Relaxed structures from a DFT study of Mg on In's site at the I1 stacking fault on (0001) in InN (P63mc)

They can include metastable forms and reference structures, such as a clean host or a free molecule. Learned potentials proposed many of the starting structures, and made any amorphous part.

A guest at one site (In107MgN108, charge -1), relaxed in r2SCAN:
216
Lattice="10.6427 -6.1446 0 0 12.2892 0 -1.7738 1.0241 25.7689" pbc="T T T"
N 3.547 0 2.149
N 1.773 3.072 2.15
N 5.321 3.072 2.149
N 5.321 -3.073 2.16
N 8.868 -3.072 2.16
N -0.001 -0.001 2.158
N 7.095 -0.001 2.158
N 8.869 3.072 2.16
N -0.001 6.145 2.16
N 3.547 6.145 2.158
N 7.095 6.145 2.16
N 1.773 9.216 2.16
In 7.095 -4.097 2.843
In 1.777 -1.022 2.837
In 5.317 -1.022 2.837
In 8.868 -1.024 2.843
In 0.004 2.05 2.837
In 3.547 2.048 2.832
In 7.091 2.05 2.837
In 1.774 5.115 2.837
In 5.321 5.115 2.837
In 8.869 5.121 2.842
In 0 8.192 2.843
In 3.547 8.192 2.843
N 7.095 -4.097 5.018
N 1.774 -1.024 5.015
N 5.321 -1.024 5.015
N 8.869 -1.024 5.018
N 0 2.048 5.015
N 3.547 2.048 5.013
N 7.095 2.048 5.015
N 1.774 5.12 5.015
N 5.321 5.12 5.015
N 8.869 5.12 5.018
N 0 8.193 5.018
N 3.547 8.193 5.018
In 5.321 -3.072 5.704
In 8.869 -3.073 5.704
In 0 0 5.703
In 3.547 0.001 5.702
In 7.094 0 5.703
In 1.774 3.071 5.701
In 5.32 3.071 5.702
In 8.868 3.071 5.704
In 0.001 6.144 5.704
In 3.547 6.143 5.703
In 7.094 6.144 5.704
In 1.774 9.218 5.704
N 5.321 -3.072 7.878
N 8.868 -3.073 7.877
N 0 -0.001 7.877
N 3.547 -0.001 7.876
N 7.095 0 7.877
N 1.774 3.072 7.876
N 5.321 3.072 7.876
N 8.868 3.072 7.878
N 0 6.144 7.877
N 3.548 6.144 7.877
N 7.095 6.144 7.877
N 1.773 9.217 7.877
In 7.095 -4.097 8.569
In 1.774 -1.024 8.569
In 5.321 -1.024 8.569
In 8.868 -1.024 8.569
In 0 2.048 8.568
In 3.548 2.048 8.567
In 7.095 2.048 8.569
In 1.774 5.12 8.568
In 5.321 5.12 8.569
In 8.869 5.12 8.569
In 0 8.193 8.569
In 3.547 8.193 8.569
N 7.094 -4.097 10.74
N 1.774 -1.024 10.739
N 5.322 -1.025 10.74
N 8.869 -1.024 10.739
N -0.001 2.048 10.738
N 3.548 2.048 10.738
N 7.096 2.047 10.74
N 1.774 5.121 10.738
N 5.321 5.12 10.739
N 8.868 5.12 10.74
N 0 8.193 10.74
N 3.547 8.193 10.74
In 5.321 -3.073 11.439
In 8.868 -3.073 11.437
In -0.001 0 11.437
In 3.548 0 11.438
In 7.095 -0.001 11.44
In 1.774 3.072 11.435
In 5.321 3.071 11.437
In 8.869 3.072 11.439
In 0 6.145 11.437
In 3.547 6.145 11.437
In 7.095 6.144 11.439
In 1.774 9.217 11.439
N 5.321 -3.073 13.614
N 8.868 -3.073 13.611
N 3.548 -0.001 13.611
N 7.095 -0.001 13.614
N 1.773 3.072 13.608
N 5.322 3.071 13.611
N 8.869 3.072 13.614
N 0 6.145 13.611
N 3.547 6.145 13.611
N 7.094 6.144 13.614
N 1.773 9.217 13.614
N -0.001 12.289 13.611
In 8.869 -5.121 14.319
In 3.547 -2.048 14.32
In 7.095 -2.049 14.32
In 1.773 1.024 14.315
In 5.321 1.024 14.32
In 8.869 1.023 14.32
In 0 4.096 14.315
In 3.547 4.096 14.315
In 7.094 4.095 14.32
In 1.773 7.168 14.319
In 5.32 7.168 14.32
In -0.001 10.241 14.32
N 8.87 -5.12 16.485
N 3.547 -2.047 16.485
N 7.096 -2.05 16.485
N 1.773 1.024 16.477
N 5.32 1.024 16.485
N 8.87 1.023 16.485
N 0 4.096 16.476
N 3.547 4.096 16.477
N 7.093 4.095 16.485
N 1.773 7.167 16.485
N 5.319 7.168 16.485
N -0.001 10.242 16.485
In 5.321 -3.073 17.187
In 8.873 -3.071 17.19
In 0.004 0.003 17.19
In 3.543 0.003 17.19
In 7.094 0 17.186
In 1.773 3.072 17.186
In 5.316 3.074 17.19
In 8.868 3.072 17.187
In 0 6.139 17.19
In 3.546 6.139 17.19
In 7.095 6.144 17.186
In 1.773 9.216 17.186
N 1.773 3.072 19.336
N 5.321 -3.073 19.352
N 8.875 -3.071 19.351
N 0.005 0.004 19.351
N 3.542 0.004 19.351
N 7.096 -0.001 19.35
N 5.314 3.074 19.351
N 8.869 3.072 19.352
N 0.001 6.137 19.351
N 3.545 6.137 19.351
N 7.094 6.143 19.35
N 1.773 9.218 19.35
In 8.87 -5.12 20.049
In 5.319 1.025 20.049
In 1.773 7.166 20.049
In 7.1 -2.051 20.051
In 3.547 -2.042 20.051
In 1.773 1.04 20.09
In 8.874 1.02 20.051
In 0.014 4.088 20.09
In 3.533 4.088 20.09
In 7.089 4.093 20.051
In 5.316 7.165 20.051
In 0 10.247 20.051
N 7.1 -2.054 22.217
N 3.549 -2.041 22.217
N 5.324 1.022 22.213
N 8.876 1.022 22.217
N 1.773 1.076 22.234
N 0.045 4.07 22.235
N 3.502 4.07 22.235
N 7.089 4.09 22.217
N 1.773 7.172 22.213
N 5.313 7.166 22.217
N 8.865 7.166 22.213
N -0.002 10.248 22.217
In 5.321 -3.073 22.902
In 8.907 -3.063 22.894
In 0.027 0.028 22.894
In 3.52 0.028 22.894
In 7.096 -0.001 22.899
Mg 1.774 3.072 22.905
In 5.283 3.081 22.894
In 8.869 3.072 22.902
In 0.011 6.107 22.894
In 3.537 6.107 22.894
In 7.094 6.144 22.899
In 1.773 9.218 22.899
N 1.773 3.072 25.016
N 5.321 -3.072 25.074
N 8.868 -3.072 25.071
N 0 -0.001 25.071
N 3.547 -0.001 25.071
N 7.096 -0.001 25.072
N 5.322 3.072 25.071
N 8.869 3.072 25.074
N -0.001 6.145 25.071
N 3.548 6.145 25.071
N 7.094 6.144 25.072
N 1.773 9.218 25.072
In -1.772 1.025 25.749
In 5.319 1.025 25.749
In 1.773 1.058 25.727
In 0.029 4.079 25.727
In 3.518 4.079 25.727
In 1.773 7.166 25.749
In 7.1 -2.051 25.752
In 3.546 -2.043 25.752
In 7.09 4.094 25.752
In -1.77 7.165 25.752
In 5.317 7.165 25.752
In 0 10.246 25.752

A guest at one site (In107MgN108, charge -1), relaxed in r2SCAN:
216
Lattice="10.6427 -6.1446 0 0 12.2892 0 -1.7738 1.0241 25.7689" pbc="T T T"
Mg -0.001 0 -0.002
N 0 0 2.108
N 5.32 -3.072 2.164
N 8.869 -3.072 2.164
N 3.548 -0.001 2.164
N 7.095 -0.001 2.166
N 1.774 3.072 2.164
N 5.322 3.072 2.164
N 8.868 3.071 2.164
N 0 6.143 2.164
N 3.547 6.144 2.166
N 7.094 6.144 2.164
N 1.774 9.216 2.163
In 7.097 -4.098 2.841
In 1.744 -1.008 2.819
In 5.316 -1.023 2.844
In 8.87 -1.03 2.844
In 0 2.014 2.819
In 3.545 2.046 2.841
In 7.099 2.051 2.844
In 1.773 5.115 2.844
In 5.326 5.122 2.844
In 8.898 5.137 2.819
In 0 8.195 2.841
In 3.543 8.196 2.844
N 7.095 -4.097 5.019
N 1.774 -1.025 5.01
N 5.322 -1.025 5.021
N 8.869 -1.024 5.021
N 0 2.048 5.011
N 3.548 2.048 5.019
N 7.095 2.047 5.021
N 1.774 5.121 5.021
N 5.321 5.12 5.021
N 8.869 5.12 5.011
N 0 8.192 5.019
N 3.548 8.192 5.021
In 5.322 -3.073 5.704
In 8.873 -3.075 5.698
In 0 -0.001 5.693
In 3.543 -0.003 5.698
In 7.095 -0.001 5.704
In 1.77 3.069 5.698
In 5.32 3.071 5.704
In 8.869 3.076 5.698
In 0 6.145 5.704
In 3.548 6.144 5.704
In 7.099 6.142 5.698
In 1.774 9.221 5.698
N 5.321 -3.073 7.879
N 8.869 -3.073 7.876
N 0 -0.001 7.874
N 3.547 -0.001 7.876
N 7.095 0 7.879
N 1.774 3.072 7.876
N 5.321 3.072 7.879
N 8.869 3.072 7.876
N 0 6.144 7.879
N 3.547 6.144 7.879
N 7.095 6.144 7.876
N 1.774 9.217 7.876
In 7.096 -4.097 8.564
In 1.773 -1.024 8.563
In 5.32 -1.024 8.565
In 8.869 -1.025 8.565
In 0 2.047 8.562
In 3.547 2.047 8.564
In 7.096 2.048 8.565
In 1.774 5.119 8.565
In 5.322 5.12 8.565
In 8.87 5.12 8.562
In 0 8.193 8.564
In 3.547 8.193 8.565
N 7.095 -4.097 10.737
N 1.774 -1.025 10.737
N 5.321 -1.024 10.738
N 8.869 -1.024 10.738
N 0 2.048 10.737
N 3.547 2.048 10.737
N 7.095 2.048 10.738
N 1.774 5.12 10.738
N 5.321 5.12 10.738
N 8.869 5.12 10.737
N 0 8.193 10.737
N 3.547 8.192 10.738
In 5.321 -3.073 11.432
In 8.869 -3.073 11.432
In 0 -0.001 11.431
In 3.547 -0.001 11.433
In 7.095 0 11.433
In 1.774 3.072 11.432
In 5.321 3.072 11.433
In 8.869 3.072 11.432
In 0 6.145 11.433
In 3.547 6.144 11.433
In 7.095 6.144 11.432
In 1.774 9.217 11.433
N 5.321 -3.072 13.609
N 8.869 -3.072 13.609
N 0 -0.001 13.608
N 3.548 0 13.61
N 7.095 0 13.61
N 1.774 3.072 13.609
N 5.32 3.072 13.61
N 8.869 3.072 13.609
N 0 6.145 13.61
N 3.547 6.144 13.61
N 7.094 6.144 13.609
N 1.774 9.217 13.61
In 8.869 -5.121 14.309
In 3.547 -2.048 14.313
In 7.094 -2.048 14.311
In 1.774 1.024 14.311
In 5.321 1.024 14.313
In 8.868 1.024 14.313
In 0 4.097 14.311
In 3.547 4.096 14.313
In 7.095 4.096 14.311
In 1.773 7.169 14.313
In 5.321 7.169 14.311
In 0 10.24 14.311
N 8.868 -5.121 16.475
N 3.547 -2.048 16.481
N 7.094 -2.048 16.478
N 1.774 1.025 16.478
N 5.321 1.024 16.481
N 8.868 1.024 16.481
N 0 4.097 16.478
N 3.547 4.096 16.481
N 7.095 4.095 16.478
N 1.773 7.169 16.481
N 5.32 7.169 16.478
N -0.001 10.24 16.478
In 5.321 -3.073 17.181
In 8.868 -3.073 17.176
In -0.001 0 17.176
In 3.546 0 17.181
In 7.094 -0.001 17.181
In 1.773 3.072 17.181
In 5.322 3.073 17.181
In 8.868 3.073 17.181
In -0.001 6.144 17.181
In 3.548 6.145 17.181
In 7.095 6.145 17.176
In 1.772 9.217 17.181
N 5.322 -3.073 19.346
N 8.868 -3.073 19.338
N -0.001 0 19.338
N 3.546 0.001 19.347
N 7.094 -0.001 19.346
N 1.772 3.072 19.346
N 5.322 3.073 19.347
N 8.868 3.074 19.346
N -0.001 6.143 19.347
N 3.548 6.145 19.347
N 7.095 6.145 19.338
N 1.772 9.218 19.347
In 8.868 -5.12 20.047
In 3.547 -2.049 20.047
In 5.321 1.024 20.048
In 8.868 1.025 20.047
In 3.546 4.096 20.047
In 1.773 7.169 20.048
In 7.099 -2.052 20.051
In 1.768 1.022 20.051
In -0.005 4.093 20.051
In 7.095 4.102 20.051
In 5.326 7.167 20.051
In -0.002 10.246 20.051
N 8.868 -5.121 22.197
N 7.099 -2.053 22.212
N 3.546 -2.048 22.212
N 1.766 1.022 22.212
N 5.321 1.024 22.213
N 8.868 1.023 22.212
N -0.006 4.091 22.212
N 3.548 4.097 22.212
N 7.096 4.103 22.212
N 1.773 7.169 22.213
N 5.327 7.167 22.212
N -0.002 10.248 22.212
In 5.322 -3.073 22.91
In 3.541 0.003 22.912
In 7.095 -0.006 22.912
In 1.772 3.071 22.91
In 5.326 3.076 22.912
In 8.868 3.074 22.91
In -0.001 6.138 22.912
In 3.553 6.147 22.912
In 1.768 9.22 22.912
In 8.868 -3.089 22.951
In -0.015 0.008 22.951
In 7.109 6.153 22.951
N 5.318 -3.07 25.075
N 8.868 -3.125 25.096
N -0.045 0.026 25.096
N 3.541 0.005 25.078
N 7.093 -0.008 25.078
N 1.777 3.074 25.075
N 5.329 3.074 25.078
N 8.869 3.068 25.075
N 0.002 6.137 25.078
N 3.553 6.15 25.078
N 7.14 6.171 25.096
N 1.766 9.219 25.078
In 7.122 -2.077 25.755
In 3.546 -2.048 25.76
In 1.735 1.014 25.755
In 5.321 1.024 25.763
In 8.868 1.023 25.76
In -0.028 4.068 25.755
In 3.548 4.097 25.76
In 7.105 4.134 25.755
In 1.773 7.168 25.763
In 5.359 7.159 25.755
In -0.011 10.278 25.755
